Relaxed structures from a DFT study of the reaction AsH3(g) → AsH2* + H* (dissociative adsorption) at two bonded surface atoms (bare Ge and bare Ge) on otherwise H-covered Ge(110)

They can include metastable forms and reference structures, such as a clean host or a free molecule. Learned potentials proposed many of the starting structures, and made any amorphous part.

A slab (Ge60H22), relaxed in r2SCAN+rVV10 with the first 24 atoms held:
82
Lattice="12.0007 0 0 0 11.3144 0 0 0 27.5" pbc="T T F"
H 0 0.889 6
H 4 0.889 6
H 8.001 0.889 6
H 2 3.354 6
H 6 3.354 6
H 10.001 3.354 6
H 0 6.546 6
H 4 6.546 6
H 8.001 6.546 6
H 2 9.011 6
H 6 9.011 6
H 10.001 9.011 6
Ge 0 0 7.257
Ge 4 0 7.257
Ge 8.001 0 7.257
Ge 2 4.243 7.257
Ge 6 4.243 7.257
Ge 10.001 4.243 7.257
Ge 0 5.657 7.257
Ge 4 5.657 7.257
Ge 8.001 5.657 7.257
Ge 2 9.9 7.257
Ge 6 9.9 7.257
Ge 10.001 9.9 7.257
Ge 4.007 1.415 9.235
Ge 7.991 1.411 9.241
Ge 11.997 1.415 9.235
Ge 1.999 2.816 9.227
Ge 6 2.835 9.238
Ge 9.996 2.826 9.238
Ge 0.002 7.079 9.229
Ge 4.003 7.074 9.243
Ge 8.003 7.074 9.237
Ge 2.004 8.486 9.236
Ge 6.003 8.485 9.239
Ge 10.001 8.491 9.239
Ge 0.012 0.01 11.234
Ge 4.012 0.001 11.227
Ge 7.989 0.002 11.243
Ge 6 4.246 11.231
Ge 9.997 4.249 11.223
Ge 2.007 4.257 11.204
Ge 7.997 5.666 11.231
Ge 11.999 5.664 11.218
Ge 2.011 9.905 11.224
Ge 5.991 9.874 11.247
Ge 10.001 9.918 11.225
Ge 4.004 5.668 11.25
Ge 0.004 1.433 13.229
Ge 4.04 1.419 13.216
Ge 7.995 1.43 13.23
Ge 2.035 2.822 13.222
Ge 10.007 2.837 13.215
Ge 6.012 2.869 13.244
Ge 7.996 7.066 13.235
Ge 11.986 7.119 13.18
Ge 2.005 8.493 13.217
Ge 9.972 8.508 13.215
Ge 3.941 6.994 13.314
Ge 5.968 8.445 13.252
Ge 2.233 4.626 14.846
Ge 0.052 5.659 15.144
Ge 5.944 4.327 15.2
Ge 10.041 4.271 15.177
Ge 8.015 5.626 15.199
Ge 1.998 9.924 15.188
Ge 5.996 9.908 15.203
Ge 9.997 9.929 15.192
Ge 0.001 11.309 15.192
Ge 4.002 11.303 15.188
Ge 7.992 11.304 15.194
Ge 4.097 5.951 15.658
H 0.003 0.897 16.443
H 3.995 0.9 16.431
H 6.06 3.376 16.415
H 10.082 3.385 16.436
H 8.05 6.545 16.436
H 0.098 6.57 16.386
H 1.998 9.03 16.442
H 10.007 9.027 16.441
H 7.983 0.877 16.454
H 6.001 9.039 16.474

A slab (AsGe60H25), relaxed in r2SCAN+rVV10 with the first 24 atoms held:
86
Lattice="12.0007 0 0 0 11.3144 0 0 0 27.5" pbc="T T F"
H 0 0.889 6
H 4 0.889 6
H 8.001 0.889 6
H 2 3.354 6
H 6 3.354 6
H 10.001 3.354 6
H 0 6.546 6
H 4 6.546 6
H 8.001 6.546 6
H 2 9.011 6
H 6 9.011 6
H 10.001 9.011 6
Ge 0 0 7.257
Ge 4 0 7.257
Ge 8.001 0 7.257
Ge 2 4.243 7.257
Ge 6 4.243 7.257
Ge 10.001 4.243 7.257
Ge 0 5.657 7.257
Ge 4 5.657 7.257
Ge 8.001 5.657 7.257
Ge 2 9.9 7.257
Ge 6 9.9 7.257
Ge 10.001 9.9 7.257
Ge -0.001 1.415 9.237
Ge 4.003 1.415 9.235
Ge 7.997 1.416 9.236
Ge 2 2.824 9.233
Ge 5.999 2.83 9.236
Ge 9.999 2.826 9.236
Ge 0.001 7.074 9.235
Ge 3.999 7.067 9.247
Ge 7.999 7.072 9.236
Ge 2.003 8.484 9.236
Ge 5.998 8.482 9.234
Ge 9.999 8.485 9.236
Ge 7.992 0.005 11.232
Ge 2.009 4.249 11.22
Ge 5.992 4.241 11.228
Ge 9.995 4.245 11.224
Ge -0.001 5.656 11.225
Ge 7.991 5.656 11.227
Ge 2.004 9.895 11.231
Ge 6.001 9.889 11.23
Ge 9.994 9.906 11.224
Ge 0.004 11.311 11.229
Ge 4.005 11.307 11.221
Ge 4.005 5.673 11.261
Ge 4.029 1.412 13.21
Ge 7.984 1.427 13.224
Ge 11.988 1.415 13.225
Ge 2.014 2.796 13.204
Ge 9.993 2.828 13.215
Ge 5.998 2.867 13.245
Ge 7.989 7.058 13.227
Ge 11.999 7.099 13.199
Ge 2.029 8.471 13.216
Ge 5.979 8.464 13.218
Ge 9.978 8.479 13.204
Ge 4 7.01 13.32
Ge 2.166 4.508 14.956
Ge 5.892 4.333 15.198
Ge 9.996 4.259 15.182
Ge -0.001 5.646 15.158
Ge 7.973 5.62 15.197
Ge 1.994 9.906 15.186
Ge 6.003 9.9 15.187
Ge 9.977 9.897 15.177
Ge 4.001 11.284 15.174
Ge 7.991 11.301 15.188
Ge 11.98 11.271 15.176
Ge 4.059 5.982 15.604
H 11.94 0.839 16.444
H 4.008 0.871 16.433
H 6.002 3.375 16.415
H 10.042 3.364 16.441
H 0.059 6.516 16.431
H 8.022 6.538 16.436
H 9.988 9.007 16.436
H 8.003 0.867 16.453
H 1.995 9.028 16.453
H 5.998 9.021 16.453
As 2.148 3.262 17.2
H 1.479 1.968 17.578
H 3.515 3.024 17.768
H 1.596 4.151 18.279

A slab (AsGe60H25), relaxed in r2SCAN+rVV10 with the first 24 atoms held:
86
Lattice="12.0007 0 0 0 11.3144 0 0 0 27.5" pbc="T T F"
H 0 0.889 6
H 4 0.889 6
H 8.001 0.889 6
H 2 3.354 6
H 6 3.354 6
H 10.001 3.354 6
H 0 6.546 6
H 4 6.546 6
H 8.001 6.546 6
H 2 9.011 6
H 6 9.011 6
H 10.001 9.011 6
Ge 0 0 7.257
Ge 4 0 7.257
Ge 8.001 0 7.257
Ge 2 4.243 7.257
Ge 6 4.243 7.257
Ge 10.001 4.243 7.257
Ge 0 5.657 7.257
Ge 4 5.657 7.257
Ge 8.001 5.657 7.257
Ge 2 9.9 7.257
Ge 6 9.9 7.257
Ge 10.001 9.9 7.257
Ge 4.003 1.415 9.235
Ge 7.997 1.416 9.237
Ge 12 1.415 9.238
Ge 2 2.823 9.233
Ge 5.999 2.83 9.237
Ge 9.999 2.826 9.237
Ge 0.001 7.074 9.235
Ge 4 7.067 9.247
Ge 8 7.071 9.236
Ge 2.003 8.484 9.236
Ge 5.999 8.481 9.234
Ge 9.999 8.484 9.236
Ge 7.993 0.005 11.233
Ge 2.01 4.249 11.219
Ge 5.992 4.24 11.229
Ge 9.997 4.244 11.226
Ge 0 5.655 11.226
Ge 7.993 5.654 11.226
Ge 2.004 9.897 11.23
Ge 6.001 9.889 11.229
Ge 9.995 9.907 11.224
Ge 0.004 11.312 11.229
Ge 4.006 11.308 11.221
Ge 4.005 5.673 11.261
Ge 4.03 1.411 13.211
Ge 7.984 1.426 13.228
Ge 11.989 1.416 13.228
Ge 2.014 2.796 13.202
Ge 9.993 2.828 13.219
Ge 5.999 2.867 13.248
Ge 0 7.1 13.199
Ge 7.99 7.057 13.224
Ge 2.03 8.474 13.215
Ge 5.98 8.461 13.214
Ge 9.979 8.477 13.202
Ge 4 7.011 13.319
Ge 2.164 4.505 14.957
Ge 5.892 4.336 15.198
Ge 9.995 4.262 15.185
Ge -0.001 5.647 15.159
Ge 7.972 5.624 15.197
Ge 1.995 9.906 15.19
Ge 6.006 9.893 15.184
Ge 9.976 9.892 15.177
Ge 4.008 11.28 15.175
Ge 7.991 11.296 15.19
Ge 11.977 11.268 15.177
Ge 4.055 5.983 15.602
H 11.924 0.834 16.448
H 4.032 0.867 16.434
H 6.003 3.38 16.416
H 10.038 3.37 16.446
H 0.064 6.518 16.432
H 8.019 6.544 16.435
H 6 9.014 16.45
H 9.987 9 16.435
H 7.998 0.86 16.458
H 1.996 9.023 16.453
As 2.145 3.21 17.167
H 1.684 1.802 17.416
H 3.494 3.173 17.823
H 1.371 3.917 18.244

A slab (AsGe60H25), relaxed in r2SCAN+rVV10 with the first 24 atoms held:
86
Lattice="12.0007 0 0 0 11.3144 0 0 0 27.5" pbc="T T F"
H 0 0.889 6
H 4 0.889 6
H 8.001 0.889 6
H 2 3.354 6
H 6 3.354 6
H 10.001 3.354 6
H 0 6.546 6
H 4 6.546 6
H 8.001 6.546 6
H 2 9.011 6
H 6 9.011 6
H 10.001 9.011 6
Ge 0 0 7.257
Ge 4 0 7.257
Ge 8.001 0 7.257
Ge 2 4.243 7.257
Ge 6 4.243 7.257
Ge 10.001 4.243 7.257
Ge 0 5.657 7.257
Ge 4 5.657 7.257
Ge 8.001 5.657 7.257
Ge 2 9.9 7.257
Ge 6 9.9 7.257
Ge 10.001 9.9 7.257
Ge 4.006 1.414 9.236
Ge 7.993 1.412 9.24
Ge 11.998 1.414 9.236
Ge 2 2.817 9.228
Ge 6 2.833 9.238
Ge 9.997 2.825 9.237
Ge 0.001 7.078 9.231
Ge 4.002 7.072 9.243
Ge 8.002 7.073 9.237
Ge 2.004 8.486 9.237
Ge 6.001 8.484 9.236
Ge 10 8.489 9.238
Ge 0.009 0.004 11.232
Ge 7.99 0.001 11.239
Ge 5.998 4.243 11.23
Ge 9.998 4.247 11.222
Ge 2.009 4.259 11.204
Ge 7.997 5.66 11.228
Ge 11.999 5.663 11.221
Ge 2.009 9.901 11.229
Ge 5.994 9.877 11.242
Ge 9.999 9.912 11.226
Ge 4.009 11.312 11.227
Ge 4.006 5.671 11.252
Ge -0.001 1.428 13.226
Ge 4.035 1.416 13.217
Ge 7.99 1.428 13.228
Ge 2.026 2.815 13.206
Ge 10.001 2.832 13.213
Ge 6.006 2.868 13.246
Ge 7.995 7.059 13.231
Ge 11.994 7.11 13.19
Ge 5.973 8.444 13.236
Ge 2.017 8.486 13.221
Ge 9.976 8.495 13.211
Ge 3.962 6.994 13.319
Ge 2.204 4.58 14.888
Ge 5.92 4.328 15.202
Ge 10.02 4.264 15.178
Ge 0.028 5.649 15.152
Ge 7.996 5.621 15.199
Ge 2.002 9.92 15.194
Ge 6.003 9.897 15.19
Ge 9.993 9.917 15.185
Ge 4.013 11.292 15.186
Ge 7.993 11.3 15.19
Ge 11.997 11.296 15.184
Ge 4.078 5.961 15.641
H 2.115 2.924 16.347
H 4.037 0.875 16.44
H 11.971 0.873 16.445
H 6.03 3.376 16.419
H 10.06 3.372 16.435
H 0.081 6.543 16.407
H 8.039 6.542 16.436
H 10.005 9.022 16.439
H 7.987 0.868 16.454
H 1.997 9.033 16.452
H 6.004 9.027 16.462
H 0.456 3.456 17.685
As 1.805 2.779 17.852
H 2.484 4.102 18.162
